Relaxed structures from a DFT study of an N vacancy near the interface of SiO2 on Si3N4

They can include metastable forms and reference structures, such as a clean host or a free molecule. Learned potentials proposed many of the starting structures, and made any amorphous part.

A periodic cell (H11N80O75Si97, charge -1), relaxed in r2SCAN:
263
Lattice="11.3 0 0 0 11.3 0 0.0291 0.0511 25.4063" pbc="T T T"
Si 6.833 8.607 0.242
O 6.254 10.124 0.156
O 8.976 5.874 0.342
N 1.753 6.459 0.334
Si 3.18 9.716 0.325
N 10.678 7.854 0.425
O 10.45 10.576 0.377
Si 9.582 2.211 0.73
O 4.969 5.883 0.755
N 4.141 8.333 0.798
O 11.033 2.921 0.939
N 1.634 9.266 0.887
Si 1.105 2.001 1.089
Si 6.096 4.754 1.066
N 3.736 11.13 1.114
N 8.246 3.05 1.309
Si 3.438 3.81 1.334
Si 5.469 10.876 1.321
Si 9.966 6.593 1.404
N 6.234 0.997 1.66
O 2.511 2.526 1.695
N 5.048 3.475 1.712
N 6.581 7.927 1.808
N 9.237 0.853 1.906
Si 10.586 11.108 1.946
N 11.171 5.495 1.995
Si 1.488 6.118 1.958
Si 7.735 1.556 2.141
N 0.631 0.882 2.268
N 2.684 4.955 2.337
N 7.072 5.242 2.406
Si 4.983 8.364 2.366
Si 1.276 9.179 2.597
Si 5.476 2.131 2.745
Si 7.996 3.866 2.813
N 5.137 9.996 2.813
Si 7.348 6.883 2.933
N 9.095 7.065 2.859
N 10.955 9.749 2.908
Si 3.712 10.988 2.921
H 10.232 9.038 2.977
N 1.461 7.529 3.055
N 7.023 2.537 3.441
H 3.594 6.771 3.361
Si 10.923 4.647 3.476
N 4.345 7.386 3.627
N 2.332 10.17 3.559
N 4.267 1.239 3.655
N 9.439 3.867 3.746
N 0.823 3.44 3.751
Si 0.679 1.707 3.891
Si 2.332 4.237 3.854
H 9.674 1.663 4.268
Si 9.608 6.828 4.542
N 10.523 1.256 4.628
N 11.114 6.061 4.629
N 6.743 7.194 4.552
N 2.373 5.657 4.745
Si 1.31 6.922 4.709
N 1.931 1.128 4.955
N 3.375 3.503 4.986
Si 3.503 1.849 5.138
Si 5.168 7.081 5.107
H 7.369 2.522 5.248
Si 1.873 10.701 5.169
N 8.549 5.604 5.274
Si 8.032 9.588 5.351
Si 9.051 4.028 5.482
N 9.069 8.05 5.62
Si 7.791 6.909 5.943
N 0.368 10.329 5.876
Si 10.364 0.235 5.952
N 8.044 2.764 5.978
Si 3.263 4.954 5.969
N 4.835 5.574 6.032
N 1.813 7.717 6.181
N 8.851 10.912 6.217
H 10.944 4.905 6.33
N 3.085 10.165 6.27
H 5.553 10.727 6.318
N 4.946 8.198 6.428
N 10.32 4.146 6.586
N 4.198 1.567 6.708
Si 3.31 8.522 6.741
Si 4.329 11.151 6.972
N 7.277 9.345 7.287
N 2.22 5.171 7.37
Si 5.8 5.271 7.445
N 6.942 6.61 7.391
N 10.782 0.677 7.559
Si 7.537 2.469 7.581
Si 0.525 10.496 7.598
N 6.128 3.557 7.716
Si 1.803 6.816 7.702
Si 6.181 8.19 7.736
Si 8.035 10.782 7.702
N 6.909 0.87 7.984
Si 4.733 2.571 8.116
N 1.817 0.229 8.2
Si 10.342 3.723 8.21
N 0.661 3.089 8.348
N 3.149 7.694 8.289
Si 0.679 1.431 8.504
N 9.048 2.617 8.464
Si 1.991 4.074 8.653
N 4.348 10.868 8.698
N 3.331 3.142 8.917
N 4.882 5.561 8.852
N 0.582 7.118 8.904
Si 5.778 0.403 9.242
N 8.968 10.902 9.159
Si 0.554 8.82 9.295
Si 9.555 1.248 9.427
Si 4.28 7.042 9.428
N 5.584 8.185 9.43
N 10.294 4.908 9.464
Si 2.784 11.025 9.501
H 5.252 5.011 9.619
H 9.365 5.277 9.635
N 5.154 1.875 9.74
N 11.196 1.138 10.017
N 2.019 9.581 10.027
N 1.717 4.915 10.143
Si 0.263 5.845 10.129
N 6.522 10.646 10.319
Si 3.646 2.347 10.447
Si 8.14 11.086 10.641
N 2.52 1.046 10.741
N 8.568 1.464 10.842
Si 5.873 9.155 10.819
H 8.917 7.304 10.862
N 11.077 8.859 10.853
N 3.863 6.539 11.044
Si 0.746 0.877 11.435
Si 2.922 5.072 11.354
Si 1.328 9.285 11.543
N 3.699 3.544 11.728
Si 10.075 7.723 11.668
N 11.197 6.379 11.768
O 7.044 8.735 11.923
N 4.496 9.211 11.937
N 8.746 10.733 12.237
Si 3.811 7.669 12.34
Si 9.131 1.163 12.404
N 1.04 10.727 12.365
N 2.098 8.052 12.497
N 10.824 1.613 12.609
O 2.201 5.437 12.781
O 5.675 4.761 12.938
Si 1.151 6.664 12.933
Si 7.452 9.944 12.981
N 6.118 11.085 13.034
Si 4.57 3.58 13.259
N 9.688 8.24 13.268
Si 4.643 10.277 13.334
H 10.171 9.116 13.456
O 8.075 1.681 13.566
O 5.438 2.27 13.597
O 3.318 11.182 13.621
N 4.725 7.072 13.761
Si 6.56 1.177 13.922
Si 6.087 5.992 13.904
O 7.546 6.763 13.869
Si 1.754 10.798 13.892
Si 0.126 1.914 14.152
O 1.23 3.091 14.201
O 0.827 6.909 14.524
Si 8.496 7.97 14.475
O 3.64 3.779 14.628
N 7.616 9.448 14.634
O 0.921 0.601 14.695
O 1.553 9.47 14.758
N 4.897 9.567 14.916
O 10.273 2.236 15.22
O 6.266 5.199 15.322
Si 4.561 7.937 15.25
O 6.482 0.56 15.447
Si 2.288 3.305 15.423
Si 1.556 8.029 15.468
Si 6.349 10.216 15.616
O 3.083 7.626 15.813
O 9.198 7.775 15.922
O 2.475 1.888 16.256
O 5.661 7.423 16.357
O 1.559 4.364 16.474
Si 6.378 5.999 16.716
Si 10.265 2.019 16.814
O 10.543 5.796 16.821
O 0.857 8.226 16.909
O 8.774 1.563 17.165
Si 9.355 6.815 17.211
O 6.225 9.996 17.234
O 0.111 0.989 17.277
O 7.871 6.144 17.332
Si 1.719 0.91 17.37
Si 0.243 4.675 17.415
O 1.989 10.585 17.493
O 10.602 3.382 17.582
O 5.524 5.142 17.748
Si 1.239 9.262 18.112
O 4.712 2.802 18.379
Si 8.002 1.799 18.554
O 7.313 3.267 18.607
O 9.716 7.527 18.639
Si 5.865 10.784 18.609
O 4.403 0.17 18.743
O 6.85 0.728 18.73
O 2.285 1.584 18.737
Si 5.831 3.92 18.741
O 11.115 9.726 18.745
O 0.622 5.124 18.909
Si 3.852 1.65 19.132
O 2.099 8.409 19.221
Si 10.003 8.854 19.545
O 9.084 1.485 19.703
O 8.574 9.569 19.766
O 6.049 9.838 19.92
O 5.74 4.617 20.188
O 3.815 6.538 20.21
Si 0.744 4.966 20.512
Si 2.5 7.464 20.5
O 3.937 2.102 20.681
O 1.846 3.799 20.726
Si 7.381 9.828 20.851
O 1.308 6.437 20.96
Si 4.823 5.598 21.09
O 10.611 8.741 21.06
Si 8.978 0.979 21.238
O 10.655 4.525 21.284
Si 3.129 3.222 21.525
O 7.675 11.313 21.487
O 10.25 0.057 21.605
O 2.888 8.442 21.742
O 8.946 2.397 22.021
O 3.991 4.521 21.98
O 5.768 6.54 21.97
O 7.272 8.695 22.003
Si 10.842 9.955 22.149
O 1.123 10.259 22.361
Si 10.036 3.53 22.456
O 2.642 2.433 22.823
Si 6.792 7.393 22.876
O 11.269 2.643 22.989
Si 2.18 9.198 22.978
O 8.063 6.457 23.263
O 10.129 9.485 23.514
Si 1.383 2.907 23.695
O 9.316 4.307 23.68
O 1.414 4.593 23.731
O 1.25 8.147 23.795
O 3.637 6.517 23.989
O 3.2 9.83 24.075
Si 8.302 5.331 24.424
N 6.076 7.774 24.379
Si 2.495 5.485 24.577
H 9.485 1.756 24.77
O 1.467 1.859 24.929
O 6.892 4.72 24.995
Si 4.668 7.142 25.119
Si 9.925 9.266 25.105
O 3.295 4.21 25.188
O 8.398 8.875 25.31
Si 1.036 7.985 25.39

A periodic cell (H11N80O75Si97, net moment 1 μB), relaxed in r2SCAN:
263
Lattice="11.3 0 0 0 11.3 0 0.0291 0.0511 25.4063" pbc="T T T"
Si 6.836 8.61 0.234
O 6.258 10.127 0.151
O 8.966 5.875 0.35
N 1.759 6.457 0.331
Si 3.179 9.718 0.318
N 10.683 7.853 0.424
O 10.462 10.573 0.361
Si 9.593 2.213 0.714
O 4.971 5.896 0.769
N 4.146 8.34 0.799
O 11.04 2.921 0.948
N 1.636 9.262 0.886
Si 1.113 1.998 1.078
Si 6.092 4.76 1.063
N 3.737 11.125 1.119
N 8.255 3.053 1.293
Si 3.441 3.808 1.326
Si 5.469 10.881 1.309
Si 9.972 6.592 1.392
N 6.232 1.002 1.651
O 2.517 2.523 1.691
N 5.051 3.48 1.717
N 6.587 7.939 1.813
N 9.236 0.846 1.894
Si 10.593 11.106 1.923
N 11.173 5.495 1.994
Si 1.494 6.117 1.951
Si 7.737 1.563 2.11
N 0.637 0.875 2.258
N 2.687 4.952 2.334
N 7.074 5.241 2.411
Si 4.985 8.374 2.359
Si 1.278 9.177 2.59
Si 5.479 2.135 2.741
Si 8.004 3.861 2.8
N 5.158 10.007 2.819
Si 7.346 6.88 2.917
N 9.095 7.073 2.863
H 10.247 9.014 2.913
N 10.951 9.747 2.899
Si 3.719 10.99 2.918
N 1.457 7.526 3.056
N 7.034 2.532 3.43
H 3.586 6.801 3.378
Si 10.937 4.624 3.457
N 4.351 7.403 3.634
N 2.339 10.163 3.554
N 4.271 1.24 3.657
N 0.836 3.428 3.749
N 9.456 3.838 3.726
Si 2.342 4.232 3.847
Si 0.685 1.695 3.875
H 9.672 1.612 4.197
Si 9.604 6.772 4.517
N 10.518 1.244 4.604
N 11.113 6.044 4.633
N 6.752 7.23 4.557
N 2.373 5.654 4.738
Si 1.311 6.919 4.705
N 1.928 1.119 4.953
N 3.381 3.503 4.989
Si 3.5 1.846 5.136
Si 5.163 7.1 5.113
H 7.366 2.491 5.245
N 8.522 5.545 5.219
Si 1.873 10.69 5.159
Si 9.062 3.975 5.457
N 9.079 7.954 5.674
Si 8.14 9.413 5.715
Si 10.378 0.227 5.925
Si 7.756 6.803 5.927
N 0.361 10.303 5.857
N 8.043 2.73 5.976
Si 3.255 4.956 5.967
N 4.828 5.594 6.033
N 1.824 7.713 6.177
N 8.835 10.898 6.206
H 10.94 4.886 6.314
N 3.083 10.162 6.271
N 4.969 8.218 6.446
H 5.546 10.723 6.353
N 10.299 4.147 6.584
N 4.192 1.563 6.708
Si 3.313 8.523 6.75
Si 4.309 11.155 6.986
N 7.336 9.331 7.344
N 2.217 5.172 7.367
N 6.943 6.59 7.395
N 10.778 0.67 7.515
Si 5.775 5.264 7.453
Si 7.52 2.485 7.582
Si 0.523 10.496 7.586
N 6.109 3.557 7.704
Si 1.802 6.816 7.704
Si 6.183 8.168 7.761
Si 8.026 10.853 7.751
N 6.886 0.885 7.984
Si 4.71 2.571 8.118
N 1.795 0.238 8.204
Si 10.329 3.738 8.213
N 0.643 3.094 8.332
N 3.153 7.693 8.289
Si 0.641 1.435 8.491
N 9.025 2.638 8.478
Si 1.975 4.075 8.651
N 4.329 10.873 8.708
N 3.313 3.142 8.915
N 4.874 5.562 8.861
N 0.576 7.12 8.895
N 8.961 10.966 9.181
Si 5.75 0.412 9.258
Si 0.542 8.822 9.293
Si 4.272 7.044 9.439
N 5.59 8.184 9.431
Si 9.513 1.321 9.504
N 10.282 4.917 9.465
Si 2.757 11.035 9.511
H 5.24 5.01 9.629
N 5.14 1.887 9.743
H 9.35 5.239 9.695
N 11.166 1.174 10.018
N 2.002 9.584 10.021
N 1.706 4.92 10.138
Si 0.254 5.853 10.132
N 6.517 10.646 10.305
Si 3.625 2.356 10.454
N 2.496 1.055 10.738
Si 8.12 11.108 10.67
N 11.058 8.863 10.845
Si 5.868 9.158 10.832
N 8.522 1.497 10.892
H 8.902 7.303 10.857
N 3.853 6.544 11.045
Si 0.719 0.889 11.441
Si 2.909 5.075 11.358
Si 1.309 9.29 11.542
N 3.685 3.55 11.728
Si 10.056 7.726 11.668
N 11.184 6.386 11.764
O 7.046 8.746 11.921
N 4.488 9.213 11.932
Si 3.798 7.672 12.345
N 8.736 10.746 12.25
Si 9.114 1.176 12.448
N 1.019 10.735 12.358
N 2.083 8.057 12.487
N 10.808 1.625 12.617
O 2.186 5.444 12.778
O 5.661 4.764 12.934
Si 1.137 6.67 12.935
Si 7.444 9.946 12.998
N 6.11 11.087 13.032
Si 4.559 3.584 13.266
N 9.667 8.246 13.263
Si 4.633 10.279 13.337
H 10.171 9.105 13.468
O 8.059 1.68 13.607
O 5.422 2.269 13.592
O 3.304 11.18 13.605
N 4.71 7.073 13.757
Si 6.538 1.175 13.94
Si 6.074 5.993 13.903
O 7.53 6.768 13.86
Si 1.741 10.802 13.888
Si 0.122 1.927 14.161
O 1.229 3.097 14.197
O 0.808 6.918 14.52
Si 8.482 7.967 14.48
O 3.632 3.787 14.63
N 7.601 9.447 14.643
O 0.91 0.606 14.689
O 1.54 9.471 14.747
N 4.881 9.565 14.913
O 10.269 2.251 15.225
O 6.255 5.2 15.318
Si 4.545 7.935 15.251
Si 2.28 3.31 15.43
O 6.449 0.553 15.457
Si 1.539 8.034 15.47
Si 6.329 10.209 15.63
O 3.065 7.624 15.808
O 9.194 7.77 15.916
O 2.466 1.889 16.253
O 5.648 7.421 16.351
O 1.55 4.368 16.475
Si 6.367 5.998 16.716
Si 10.258 2.023 16.821
O 10.533 5.793 16.822
O 0.843 8.234 16.908
O 8.765 1.564 17.164
Si 9.346 6.814 17.212
O 6.203 9.985 17.243
O 0.104 0.988 17.272
O 7.861 6.147 17.328
Si 1.711 0.913 17.373
Si 0.235 4.677 17.422
O 1.983 10.587 17.49
O 10.599 3.381 17.595
O 5.513 5.141 17.746
Si 1.23 9.268 18.112
O 4.703 2.801 18.373
Si 7.991 1.798 18.552
O 7.302 3.265 18.605
O 9.706 7.532 18.635
Si 5.852 10.782 18.617
O 4.392 0.17 18.749
O 6.844 0.721 18.725
O 2.276 1.588 18.738
Si 5.821 3.918 18.738
O 11.106 9.733 18.743
O 0.616 5.133 18.912
Si 3.844 1.652 19.131
O 2.09 8.412 19.219
Si 9.995 8.859 19.54
O 9.074 1.487 19.704
O 8.566 9.573 19.769
O 6.038 9.838 19.929
O 5.73 4.616 20.186
O 3.814 6.546 20.209
Si 0.739 4.973 20.514
Si 2.496 7.468 20.495
O 3.934 2.109 20.678
O 1.835 3.802 20.731
Si 7.374 9.833 20.853
O 1.307 6.441 20.965
Si 4.818 5.6 21.086
O 10.609 8.744 21.054
Si 8.968 0.983 21.238
O 10.65 4.534 21.29
Si 3.126 3.228 21.52
O 7.667 11.316 21.492
O 10.242 0.063 21.609
O 2.886 8.449 21.738
O 8.939 2.401 22.024
O 3.981 4.53 21.981
O 5.766 6.537 21.973
O 7.27 8.699 22.009
Si 10.836 9.958 22.139
O 1.115 10.264 22.367
Si 10.03 3.533 22.453
O 2.643 2.435 22.821
Si 6.792 7.393 22.869
O 11.261 2.644 22.99
Si 2.177 9.204 22.969
O 8.064 6.46 23.267
O 10.121 9.475 23.504
Si 1.38 2.904 23.683
O 9.316 4.303 23.691
O 1.413 4.59 23.739
O 1.252 8.148 23.792
O 3.641 6.521 23.991
O 3.197 9.832 24.074
Si 8.3 5.331 24.421
N 6.081 7.773 24.382
Si 2.501 5.482 24.568
H 9.503 1.749 24.758
O 1.467 1.856 24.922
O 6.889 4.725 25
Si 4.671 7.145 25.117
Si 9.929 9.262 25.09
O 3.31 4.215 25.184
O 8.406 8.879 25.333
Si 1.041 7.982 25.382

A periodic cell (H11N80O75Si97, net moment 1 μB), relaxed in r2SCAN:
263
Lattice="11.3 0 0 0 11.3 0 0.0291 0.0511 25.4063" pbc="T T T"
O 6.259 10.137 0.141
Si 6.833 8.618 0.222
O 8.969 5.871 0.337
N 1.768 6.463 0.328
Si 3.177 9.724 0.316
N 10.686 7.848 0.414
O 10.458 10.568 0.356
Si 9.596 2.213 0.706
O 4.969 5.903 0.761
N 4.147 8.349 0.798
O 11.043 2.918 0.949
N 1.636 9.264 0.886
Si 6.09 4.766 1.049
Si 1.115 1.992 1.07
N 3.734 11.132 1.113
N 8.256 3.057 1.279
Si 3.442 3.805 1.312
Si 5.468 10.893 1.297
Si 9.98 6.583 1.377
N 6.23 1.014 1.639
O 2.523 2.515 1.671
N 5.051 3.485 1.706
N 6.586 7.947 1.801
N 9.234 0.847 1.887
Si 1.499 6.112 1.945
Si 10.589 11.1 1.917
N 11.181 5.481 1.975
Si 7.736 1.57 2.097
N 0.638 0.867 2.25
N 2.688 4.944 2.325
N 7.076 5.248 2.391
Si 4.989 8.391 2.358
Si 1.278 9.177 2.59
Si 5.479 2.143 2.732
Si 8.006 3.869 2.787
N 9.104 7.06 2.849
N 5.167 10.024 2.809
Si 7.348 6.887 2.899
N 10.953 9.747 2.897
Si 3.721 10.996 2.913
H 10.245 9.02 2.951
N 1.449 7.522 3.053
N 7.036 2.54 3.419
Si 10.957 4.585 3.427
H 3.554 6.875 3.429
N 2.346 10.16 3.554
N 4.27 1.249 3.651
N 0.857 3.403 3.739
N 9.475 3.808 3.699
N 4.344 7.455 3.656
Si 2.356 4.224 3.842
Si 0.687 1.674 3.872
H 9.671 1.561 4.138
Si 9.606 6.677 4.479
N 6.757 7.284 4.522
N 10.507 1.23 4.593
N 11.126 5.992 4.612
N 2.38 5.651 4.723
Si 1.312 6.908 4.699
N 1.931 1.112 4.955
N 3.396 3.507 4.997
Si 3.502 1.847 5.134
N 8.432 5.491 5.118
Si 5.184 7.16 5.12
H 7.374 2.442 5.234
Si 1.885 10.683 5.164
Si 9.042 3.953 5.425
N 9.131 7.801 5.679
Si 10.366 0.223 5.923
Si 7.722 6.784 5.86
N 0.366 10.296 5.858
N 8.053 2.683 5.964
Si 3.266 4.975 5.958
N 4.828 5.641 6.026
N 1.855 7.717 6.163
N 8.87 10.752 6.249
H 10.897 4.915 6.287
N 3.11 10.166 6.268
H 5.585 10.698 6.424
N 5.041 8.259 6.492
N 10.24 4.2 6.579
N 4.199 1.559 6.702
Si 9.085 9.087 6.725
Si 3.356 8.532 6.76
Si 4.325 11.157 7
N 2.23 5.192 7.359
Si 5.773 5.282 7.44
N 6.976 6.571 7.37
N 10.784 0.703 7.487
Si 7.503 2.511 7.571
N 7.562 9.225 7.647
Si 0.505 10.513 7.596
N 6.092 3.573 7.672
Si 1.819 6.835 7.698
Si 6.266 8.151 7.814
Si 7.983 10.916 7.768
N 6.84 0.914 7.965
Si 4.697 2.585 8.106
N 1.776 0.267 8.213
Si 10.306 3.784 8.203
N 0.62 3.133 8.299
N 3.17 7.706 8.287
Si 0.618 1.47 8.477
N 8.993 2.697 8.488
Si 1.962 4.095 8.637
N 4.315 10.895 8.725
N 3.296 3.152 8.9
N 4.889 5.58 8.859
N 0.59 7.141 8.884
N 8.93 11.105 9.195
Si 5.725 0.438 9.276
Si 0.541 8.845 9.279
Si 4.28 7.057 9.444
N 10.273 4.954 9.462
N 5.601 8.186 9.455
Si 2.739 11.061 9.516
Si 9.48 1.426 9.561
H 5.261 5.025 9.623
N 5.132 1.923 9.741
H 9.342 5.262 9.715
N 11.15 1.255 10.022
N 2.003 9.602 10.023
N 1.699 4.935 10.129
Si 0.253 5.881 10.123
N 6.506 10.686 10.321
Si 3.611 2.382 10.45
N 2.485 1.081 10.743
Si 8.102 11.183 10.688
N 11.049 8.887 10.829
Si 5.875 9.181 10.841
N 8.494 1.58 10.948
H 8.891 7.326 10.851
N 3.842 6.56 11.043
Si 0.704 0.927 11.44
Si 2.898 5.095 11.354
Si 1.298 9.316 11.536
N 3.677 3.573 11.726
Si 10.047 7.754 11.656
N 11.178 6.414 11.753
O 7.056 8.781 11.926
N 4.492 9.229 11.935
Si 3.791 7.693 12.34
N 8.731 10.795 12.257
N 1.001 10.762 12.351
Si 9.104 1.218 12.487
N 2.076 8.082 12.483
N 10.801 1.657 12.63
O 2.172 5.465 12.772
O 5.66 4.784 12.924
Si 1.127 6.695 12.928
Si 7.448 9.98 13.005
N 6.105 11.111 13.045
Si 4.556 3.608 13.262
N 9.659 8.275 13.252
Si 4.63 10.295 13.34
H 10.174 9.127 13.465
O 5.417 2.292 13.596
O 3.294 11.189 13.601
O 8.055 1.698 13.659
N 4.702 7.088 13.752
Si 6.071 6.013 13.895
O 7.524 6.794 13.851
Si 1.728 10.821 13.881
Si 6.526 1.197 13.962
Si 0.129 1.956 14.168
O 1.243 3.119 14.192
O 0.794 6.939 14.512
Si 8.479 7.989 14.472
O 3.635 3.816 14.631
N 7.602 9.472 14.648
O 0.91 0.629 14.69
O 1.516 9.491 14.74
N 4.877 9.577 14.913
O 10.284 2.294 15.236
Si 4.535 7.947 15.247
O 6.259 5.217 15.307
Si 2.286 3.332 15.43
O 6.425 0.568 15.476
Si 1.526 8.054 15.462
Si 6.321 10.222 15.635
O 3.052 7.643 15.796
O 9.196 7.78 15.904
O 2.469 1.909 16.252
O 5.634 7.43 16.349
O 1.549 4.386 16.475
Si 6.363 6.01 16.708
Si 10.264 2.045 16.828
O 10.526 5.8 16.818
O 0.836 8.249 16.904
O 8.769 1.584 17.157
Si 9.344 6.827 17.203
O 6.198 9.985 17.245
O 0.106 1.002 17.269
O 7.855 6.166 17.321
Si 1.713 0.927 17.368
Si 0.236 4.694 17.424
O 1.983 10.601 17.483
O 10.609 3.393 17.618
O 5.514 5.144 17.733
Si 1.227 9.283 18.107
O 4.705 2.807 18.368
Si 7.992 1.805 18.547
O 7.303 3.273 18.607
O 9.706 7.547 18.625
Si 5.85 10.789 18.616
O 4.392 0.178 18.75
O 6.846 0.726 18.713
O 2.277 1.598 18.735
Si 5.822 3.926 18.732
O 11.104 9.749 18.739
O 0.623 5.164 18.908
Si 3.845 1.661 19.128
O 2.086 8.426 19.215
Si 9.994 8.871 19.533
O 9.076 1.486 19.695
O 8.565 9.583 19.765
O 6.037 9.848 19.929
O 5.726 4.628 20.177
O 3.812 6.559 20.2
Si 0.741 4.99 20.51
Si 2.495 7.482 20.491
O 3.934 2.122 20.674
O 1.834 3.815 20.724
Si 7.374 9.842 20.851
O 1.309 6.455 20.969
O 10.609 8.752 21.046
Si 4.815 5.613 21.077
Si 8.969 0.989 21.231
O 10.649 4.547 21.28
Si 3.124 3.24 21.514
O 7.666 11.326 21.489
O 10.24 0.069 21.608
O 2.889 8.462 21.733
O 8.939 2.411 22.01
O 3.979 4.543 21.974
O 5.765 6.549 21.962
O 7.271 8.709 22.006
Si 10.835 9.963 22.134
Si 10.03 3.542 22.439
O 1.113 10.27 22.364
O 2.642 2.447 22.815
Si 6.79 7.401 22.861
O 11.261 2.653 22.976
Si 2.178 9.211 22.966
O 8.061 6.468 23.259
O 10.121 9.473 23.497
Si 1.376 2.911 23.676
O 9.313 4.309 23.677
O 1.409 4.596 23.738
O 1.256 8.153 23.789
O 3.64 6.529 23.983
O 3.196 9.84 24.072
Si 8.297 5.335 24.408
N 6.075 7.782 24.373
Si 2.503 5.488 24.561
H 9.514 1.75 24.75
O 1.457 1.855 24.91
O 6.885 4.73 24.985
Si 4.669 7.153 25.112
Si 9.928 9.258 25.083
O 3.314 4.218 25.171
O 8.405 8.876 25.324
Si 1.045 7.984 25.379
